Relaxed surfaces of Ti2NbC3 (Pnma)

Miller indices refer to the conventional cell with roughly a = 6.2 Å, b = 4.4 Å, c = 9.3 Å. A slab's termination, or an adsorbate's site, needn't be the most stable one. Unless it was free, the lattice is the bulk crystal's, which may come from another functional.

A (010) slab (36 C, 12 Nb and 24 Ti atoms), relaxed in r2SCAN:
72
Lattice="6.1997 0 0 0 9.2964 0 0 0 25.7465" pbc="T T F"
C 2.327 2.323 7.376
C 5.427 2.325 7.376
C 2.339 5.435 7.392
C 5.408 5.437 7.373
C 2.308 8.508 7.373
C 5.439 8.51 7.392
Ti 0.772 0.767 7.509
Nb 3.885 0.773 7.498
Nb 0.785 3.875 7.498
Ti 3.872 3.881 7.509
Ti 0.772 6.978 7.499
Ti 3.872 6.967 7.499
C 3.895 0.792 9.543
C 0.795 3.856 9.543
C 0.761 0.787 9.574
Ti 2.334 2.333 9.629
Ti 5.434 2.315 9.629
C 3.861 3.861 9.574
Ti 2.335 5.428 9.631
Nb 5.407 5.444 9.633
C 0.772 6.972 9.573
C 3.872 6.973 9.573
Nb 2.307 8.5 9.633
Ti 5.435 8.517 9.631
Ti 0.769 0.772 11.789
Nb 3.89 0.788 11.787
C 2.329 2.322 11.771
C 5.428 2.326 11.771
Nb 0.79 3.861 11.787
Ti 3.869 3.877 11.789
C 2.34 5.437 11.777
C 5.404 5.44 11.781
Ti 0.764 6.983 11.793
Ti 3.864 6.961 11.793
C 2.304 8.505 11.781
C 5.44 8.507 11.777
C 0.76 0.789 13.97
C 3.896 0.792 13.966
Ti 2.335 2.335 13.953
Ti 5.435 2.313 13.953
C 0.796 3.857 13.966
C 3.86 3.859 13.97
Ti 2.331 5.42 13.958
Nb 5.41 5.436 13.96
C 0.771 6.97 13.976
C 3.871 6.974 13.976
Nb 2.31 8.509 13.96
Ti 5.431 8.525 13.958
Ti 0.765 0.78 16.116
Nb 3.892 0.796 16.113
Nb 0.792 3.852 16.113
Ti 3.865 3.868 16.116
Ti 0.766 6.981 16.118
Ti 3.866 6.963 16.118
C 2.328 2.324 16.173
C 5.428 2.324 16.173
C 2.339 5.435 16.173
C 5.405 5.44 16.204
C 2.305 8.505 16.204
C 5.438 8.509 16.173
Ti 2.328 2.33 18.247
Ti 5.427 2.318 18.247
Ti 2.327 5.415 18.237
Nb 5.415 5.421 18.248
Nb 2.315 8.523 18.248
Ti 5.427 8.529 18.237
C 0.76 0.787 18.354
C 3.892 0.788 18.373
C 0.792 3.86 18.373
C 3.86 3.862 18.354
C 0.773 6.972 18.371
C 3.873 6.973 18.371

A (203) slab (60 C, 20 Nb and 40 Ti atoms), relaxed in r2SCAN:
120
Lattice="4.3866 0 0 0 26.2985 0 0 0 23.599" pbc="T T F"
C 1.097 2.169 7.36
C 3.29 4.425 7.39
C 1.097 6.599 7.407
C 3.29 8.799 7.415
C 1.097 10.998 7.44
C 3.29 13.16 7.439
C 3.29 17.514 7.423
C 1.097 19.703 7.419
C 3.29 21.869 7.401
C 1.097 24.08 7.352
C 3.29 26.283 7.385
Nb 3.29 2.18 7.513
Nb 1.097 4.414 7.528
Ti 3.29 6.603 7.546
Nb 1.097 8.799 7.546
C 1.097 15.34 7.451
Ti 3.29 15.334 7.546
Ti 1.097 17.503 7.536
Ti 3.29 19.708 7.529
Ti 1.097 21.878 7.517
Nb 3.29 24.081 7.505
Ti 1.097 26.29 7.512
Ti 3.29 10.981 7.559
Ti 1.097 13.162 7.551
C 3.29 2.188 9.538
C 1.097 0.016 9.563
Ti 1.097 2.163 9.632
C 1.097 4.392 9.57
Ti 3.29 4.407 9.637
C 3.29 6.584 9.574
C 1.097 8.777 9.584
C 3.29 10.948 9.619
C 1.097 13.152 9.604
C 3.29 15.336 9.622
C 1.097 17.502 9.609
C 3.29 19.74 9.601
C 1.097 21.906 9.583
Nb 1.097 24.09 9.644
C 3.29 24.101 9.569
Ti 3.29 26.288 9.634
Ti 1.097 6.588 9.651
Ti 3.29 8.796 9.659
Ti 1.097 10.98 9.669
Nb 3.29 13.162 9.666
Ti 1.097 15.344 9.664
Nb 3.29 17.512 9.667
Nb 1.097 19.727 9.653
Ti 3.29 21.887 9.653
C 1.097 2.182 11.742
Nb 3.29 2.189 11.751
Ti 1.097 4.385 11.762
C 3.29 4.377 11.779
C 1.097 6.546 11.79
Nb 3.29 6.557 11.795
Nb 1.097 8.784 11.804
C 3.29 8.795 11.809
C 1.097 10.965 11.82
Ti 3.29 10.956 11.837
Nb 1.097 13.153 11.848
Ti 3.29 15.348 11.837
C 1.097 15.37 11.825
Ti 1.097 17.521 11.831
C 3.29 17.538 11.813
C 1.097 19.727 11.83
Ti 3.29 19.731 11.808
Ti 1.097 21.909 11.791
C 3.29 21.913 11.769
C 1.097 24.102 11.786
Ti 3.29 24.119 11.768
Ti 1.097 26.292 11.762
C 3.29 26.27 11.774
C 3.29 13.159 11.857
Nb 1.097 2.18 13.933
Ti 3.29 4.362 13.93
Ti 1.097 6.545 13.94
Ti 3.29 8.754 13.949
Ti 1.097 19.753 13.946
Nb 3.29 21.913 13.946
Nb 1.097 24.128 13.932
Ti 3.29 26.296 13.935
C 1.097 0.006 13.977
C 3.29 2.19 13.995
C 1.097 4.393 13.98
C 3.29 6.564 14.015
C 1.097 8.758 14.025
Ti 1.097 10.935 13.962
C 3.29 10.95 14.03
Ti 3.29 13.179 13.967
C 3.29 15.326 14.036
Ti 1.097 15.352 13.965
C 1.097 17.539 14.03
Nb 3.29 17.55 13.955
C 3.29 19.734 14.016
C 1.097 21.9 13.998
C 3.29 24.138 13.99
C 1.097 13.154 14.061
Ti 3.29 2.18 16.048
Ti 1.097 4.361 16.04
Ti 1.097 0.007 16.053
C 3.29 0.002 16.148
Nb 3.29 6.543 16.053
Ti 1.097 8.739 16.053
Nb 3.29 10.928 16.071
Nb 1.097 13.162 16.086
Ti 3.29 15.35 16.087
Nb 1.097 17.559 16.094
Ti 3.29 19.762 16.082
Ti 1.097 21.933 16.07
Ti 3.29 24.137 16.063
C 1.097 2.182 16.16
C 3.29 4.344 16.159
C 1.097 6.543 16.184
C 3.29 8.743 16.192
C 1.097 10.916 16.209
C 3.29 13.173 16.239
C 1.097 15.357 16.214
C 3.29 17.56 16.247
C 1.097 19.771 16.198
C 3.29 21.937 16.18
C 1.097 24.126 16.176

A (102) slab (36 C, 12 Nb and 24 Ti atoms), relaxed in r2SCAN with the first 28 atoms held:
72
Lattice="4.3866 0 0 0 15.4973 0 0 0 25.6523" pbc="T T F"
C 1.097 8.524 10.824
Ti 3.29 8.539 10.816
Ti 1.097 6.346 11.131
C 3.29 6.348 11.109
Ti 3.29 4.191 11.438
C 1.097 4.189 11.46
C 3.29 2.013 11.745
Ti 1.097 1.998 11.754
Ti 3.29 15.343 12.066
C 1.097 15.363 12.059
Nb 1.097 13.176 12.388
C 3.29 13.183 12.395
C 1.097 11.008 12.679
Ti 3.29 11.003 12.696
Nb 1.097 8.852 12.987
C 3.29 8.86 12.992
C 1.097 6.637 13.296
Nb 3.29 6.645 13.301
Ti 1.097 4.494 13.593
C 3.29 4.489 13.609
C 1.097 2.315 13.894
Nb 3.29 2.322 13.901
C 3.29 0.134 14.229
Ti 1.097 0.154 14.222
C 1.097 13.485 14.543
Ti 3.29 13.499 14.535
Ti 1.097 11.307 14.85
C 3.29 11.308 14.828
C 3.29 1.129 7.399
Ti 1.097 1.054 7.46
C 1.097 14.621 7.75
Ti 3.29 14.6 7.858
C 3.29 12.489 8.034
Ti 1.097 12.493 8.156
C 1.097 10.383 8.345
Ti 3.29 10.38 8.466
C 3.29 8.219 8.633
Nb 1.097 8.246 8.778
C 1.097 6.047 8.951
Ti 3.29 6.08 9.092
C 3.29 3.951 9.257
Nb 3.29 1.728 9.428
Nb 1.097 3.968 9.39
C 1.097 1.689 9.456
Ti 1.097 15.007 9.946
C 3.29 15.001 9.899
C 1.097 12.833 10.182
Nb 3.29 12.842 10.254
C 3.29 10.657 10.506
Ti 1.097 10.692 10.565
Ti 3.29 9.15 15.095
C 1.097 9.16 15.185
Ti 1.097 6.969 15.405
C 3.29 6.996 15.482
Ti 3.29 4.812 15.72
C 1.097 4.846 15.768
Nb 1.097 2.577 16.245
C 3.29 2.617 16.225
Ti 3.29 0.382 16.281
C 1.097 0.414 16.402
Nb 1.097 13.773 16.577
C 3.29 13.818 16.735
Nb 3.29 11.586 16.886
C 1.097 11.597 17.041
Ti 1.097 9.447 17.191
C 3.29 9.471 17.329
Nb 3.29 7.323 17.497
C 1.097 7.328 17.646
Ti 1.097 5.204 17.792
C 3.29 5.172 17.923
Ti 3.29 3.241 18.206
C 1.097 3.181 18.268
